Relaxed surfaces of RbInTe2 (C2/c)

Miller indices refer to the conventional cell with roughly a = 12.2 Å, b = 12.2 Å, c = 17.1 Å, beta = 100.3°. A slab's termination, or an adsorbate's site, needn't be the most stable one. Unless it was free, the lattice is the bulk crystal's, which may come from another functional.

A (001) slab (8 In, 8 Rb and 16 Te atoms), relaxed in r2SCAN+rVV10:
32
Lattice="8.749 0 0 0.004 8.749 0 0 0 30.9112" pbc="T T F"
Te 6.658 2.85 7.906
Te 2.285 2.957 7.918
Rb 2.321 7.905 8.946
Rb 6.633 7.921 9.215
In 0.078 3.14 9.62
In 4.491 3.16 9.611
Te 0.206 5.582 11.006
Te 4.372 5.544 11.086
Te 0.26 0.922 11.354
Te 4.317 1.026 11.431
In 6.688 5.456 12.648
In 6.685 1.102 12.873
Rb 2.142 3.345 13.395
Rb 2.407 7.577 13.634
Te 6.984 3.359 14.466
Te 6.558 7.573 14.488
Te 2.195 1.176 16.423
Te 1.769 5.39 16.445
Rb 6.346 1.172 17.278
Rb 6.611 5.404 17.516
In 2.068 7.646 18.039
In 2.065 3.293 18.264
Te 4.436 7.723 19.48
Te 8.493 7.827 19.557
Te 4.381 3.205 19.825
Te 8.547 3.167 19.905
In 4.262 5.589 21.3
In 8.675 5.609 21.291
Rb 2.12 0.828 21.696
Rb 6.432 0.844 21.965
Te 6.468 5.792 22.993
Te 2.095 5.899 23.005

A (110) slab (16 In, 16 Rb and 32 Te atoms), relaxed in r2SCAN+rVV10 with the first 38 atoms held:
64
Lattice="8.749 0 0 -2.2857 17.1432 0 0 0 34.6767" pbc="T T F"
In 0.946 11.365 12.266
Te 3.339 12.748 12.588
Te -1.348 12.906 12.64
Te 7.812 4.237 13.366
Te 3.125 4.395 13.417
In 5.518 5.779 13.74
Te 0.812 9.402 14.256
Rb 5.479 10.245 14.369
Rb 1.026 14.851 14.802
Rb 5.334 15.036 14.867
Te 5.419 0.756 14.991
Te 1.132 0.72 15.071
In 7.647 2.368 15.429
In 3.278 2.476 15.447
Rb 0.947 6.116 16.013
Te 5.738 7.123 16.169
In 0.951 10.89 16.621
Te 3.32 12.362 16.687
Te -1.316 12.527 16.687
Te 7.784 3.451 17.989
Te 3.148 3.615 17.99
In 5.516 5.087 18.056
Te 0.729 8.854 18.508
Rb 5.52 9.861 18.664
In 3.189 13.501 19.23
In -1.18 13.61 19.248
Te 5.335 15.257 19.605
Te 1.048 15.222 19.686
Rb 1.134 0.941 19.81
Rb 5.442 1.126 19.875
Rb 0.989 5.732 20.308
Te 5.655 6.576 20.421
In 0.95 10.199 20.937
Te 3.343 11.582 21.259
Te -1.344 11.74 21.311
Te 7.816 3.071 22.037
Te 3.129 3.229 22.088
In 5.522 4.613 22.411
Te -1.357 13.832 8.008
Te 3.423 13.549 8.05
In 0.962 12.539 8.533
Te 0.752 10.097 9.751
Rb 5.539 10.886 9.961
In 3.231 14.691 10.584
In -1.199 14.812 10.608
Te 1.066 16.366 11.148
Te 5.336 16.427 11.184
Rb 1.156 1.909 11.639
Rb 5.433 2.176 11.587
Rb 0.631 7.036 11.614
Te 5.647 7.596 11.698
Te 0.82 8.381 22.979
Rb 5.311 14.069 23.038
Rb 5.836 8.941 23.063
Rb 1.034 13.801 23.09
Te -1.155 16.694 23.493
Te 3.116 16.755 23.529
In 7.667 1.165 24.068
In 3.236 1.286 24.092
Rb 0.929 5.091 24.716
Te 5.716 5.88 24.925
In 5.506 3.439 26.143
Te 3.044 2.429 26.626
Te 7.824 2.145 26.669

A (11-2) slab (16 In, 16 Rb and 32 Te atoms), relaxed in r2SCAN+rVV10 with the first 26 atoms held:
64
Lattice="8.749 0 0 -2.2777 22.806 0 0 0 30.2487" pbc="T T F"
Rb 0.993 15.114 12.251
Te 3.152 11.976 12.355
Te -0.961 11.869 12.48
In 0.959 21.496 12.452
Te 5.423 7.838 12.582
Te 1.136 7.877 12.661
In 5.526 15.986 14.468
Rb 5.528 22.381 14.561
Rb 7.623 5.885 14.678
Rb 3.315 5.716 14.777
Te 5.628 2.667 14.938
Te 0.941 2.809 14.852
Te 5.746 18.706 15.023
Te 0.737 21.609 15.226
Te 3.133 14.842 15.311
Te -0.929 14.7 15.397
Rb 5.446 11.793 15.472
Rb 1.138 11.624 15.57
Rb 0.955 17.934 15.687
In 3.235 1.523 15.781
Te 7.625 9.632 17.588
Te 3.338 9.67 17.667
Te 0.973 5.64 17.769
In 5.524 18.819 17.796
Te 5.609 5.532 17.893
Rb 7.768 2.395 17.998
Te 5.714 12.926 8.478
In 5.52 10.26 8.583
Te 7.814 8.806 8.815
Te 3.133 8.965 8.752
Rb 0.904 11.986 9.182
Rb 5.458 5.99 9.411
Rb 1.142 5.863 9.529
Te -1.201 22.705 11.108
Te 7.624 3.981 11.323
In 5.521 13.081 11.323
Te 3.364 3.972 11.367
Te 3.359 22.488 11.383
Rb 5.863 19.478 11.456
In 3.277 9.318 11.61
Te 5.72 15.768 11.645
In 7.656 9.23 11.669
Te 0.772 18.79 11.946
In 5.496 2.29 12.147
In 1.118 2.424 12.088
In 3.265 15.218 18.102
In -1.106 15.084 18.161
Te 5.711 21.525 18.302
Te 3.041 1.741 18.603
In 5.484 8.19 18.638
In 1.105 8.278 18.579
Rb 0.62 20.837 18.793
In 3.24 4.428 18.925
Te 1.137 13.528 18.926
Te 5.397 13.536 18.881
Te 3.125 17.826 18.866
Te -1.064 17.61 19.141
Rb -1.13 11.646 20.72
Rb 3.303 11.518 20.838
Rb 7.857 5.522 21.067
Te 0.947 8.703 21.434
Te 5.628 8.544 21.497
In 3.241 7.248 21.666
Te 3.046 4.582 21.771

A (11-1) slab (16 In, 16 Rb and 32 Te atoms), relaxed in r2SCAN+rVV10 with the first 27 atoms held:
64
Lattice="8.749 0 0 -2.2817 18.1785 0 0 0 31.6076" pbc="T T F"
Te 3.343 14.118 12.419
Te -1.344 14.282 12.389
In 5.516 6.881 12.701
In 0.95 12.748 12.795
Te 3.148 5.556 13.346
Rb 5.338 17.215 13.33
Te 7.784 5.411 13.423
Rb 1.03 17.022 13.361
Te 5.655 9.318 14.07
Rb 0.989 8.523 14.373
Rb 5.483 12.767 15.177
Te 0.816 11.972 15.48
Te -1.312 15.879 16.127
Rb 1.134 4.074 16.221
Rb 5.442 4.268 16.189
Te 3.324 15.733 16.205
In 5.522 8.542 16.755
In 0.955 14.408 16.849
Te 3.129 7.171 17.132
Te 7.816 7.008 17.162
Te 7.621 1.491 17.389
Te 3.334 1.499 17.477
In 3.193 17.948 17.897
In -1.176 18.051 17.861
Te 5.742 10.882 18.249
Rb 0.951 9.923 18.592
Rb 5.524 14.478 19.136
Te -1.402 12.83 7.867
Te 3.391 12.623 8.008
Rb 1.134 0.954 8.556
Rb 5.425 1.17 8.559
Te 7.863 3.909 8.887
Te 3.045 4.047 8.89
In 5.489 5.332 8.907
In 0.933 11.948 8.929
Te 1.051 16.551 9.363
Te 5.323 16.623 9.358
In 3.218 14.82 9.725
In -1.215 14.937 9.69
Te 5.734 7.788 10.029
Rb 0.926 6.808 10.392
Rb 5.509 11.344 10.894
Te 0.683 10.418 11.193
In 7.665 3.276 11.682
In 3.254 3.368 11.67
Te 5.422 1.679 12.141
Te 1.125 1.628 12.177
Te 0.767 13.536 19.455
In 7.652 6.375 19.915
In 3.27 6.518 19.895
Te 1.146 4.674 20.072
Te 5.405 4.708 20.068
Te 3.342 17.24 20.603
Te -1.302 17.389 20.565
In 5.523 10.008 20.943
Rb 7.628 2.119 20.993
In 0.973 15.778 21.143
Rb 3.318 1.918 21.152
Te 3.095 8.74 21.492
Te -0.957 8.511 21.615
Te 5.687 12.37 22.28
Rb 0.694 11.77 22.735
Rb 5.815 15.578 23.443
Te 0.834 15.294 23.783
